Relaxed crystal structures

Pt2Au (Fd-3m), relaxed in PBE:
{"group": "Fd-3m", "origin": 2, "cell": {"a": 7.479}, "sites": [["Au", "8a", 0.125, 0.125, 0.125], ["Pt", "16d", 0.5, 0.5, 0.5]]}

Au2Bi (Fd-3m), relaxed in PBE:
{"group": "Fd-3m", "origin": 2, "cell": {"a": 8.084}, "sites": [["Bi", "8a", 0.125, 0.125, 0.125], ["Au", "16d", 0.5, 0.5, 0.5]]}

Pt2Hg (Fd-3m), relaxed in PBE:
{"group": "Fd-3m", "origin": 2, "cell": {"a": 7.61}, "sites": [["Hg", "8a", 0.125, 0.125, 0.125], ["Pt", "16d", 0.5, 0.5, 0.5]]}

AuBe2 (Fd-3m), relaxed in PBE:
{"group": "Fd-3m", "origin": 2, "cell": {"a": 6.436}, "sites": [["Au", "8a", 0.125, 0.125, 0.125], ["Be", "16d", 0.5, 0.5, 0.5]]}

PtBe2 (Fd-3m), relaxed in PBE:
{"group": "Fd-3m", "origin": 2, "cell": {"a": 6.273}, "sites": [["Pt", "8a", 0.125, 0.125, 0.125], ["Be", "16d", 0.5, 0.5, 0.5]]}

Pt2Ag (Fd-3m), relaxed in PBE:
{"group": "Fd-3m", "origin": 2, "cell": {"a": 7.486}, "sites": [["Ag", "8a", 0.125, 0.125, 0.125], ["Pt", "16d", 0.5, 0.5, 0.5]]}

Ir2Sb (Fd-3m), relaxed in PBE:
{"group": "Fd-3m", "origin": 2, "cell": {"a": 7.576}, "sites": [["Sb", "8a", 0.125, 0.125, 0.125], ["Ir", "16d", 0.5, 0.5, 0.5]]}
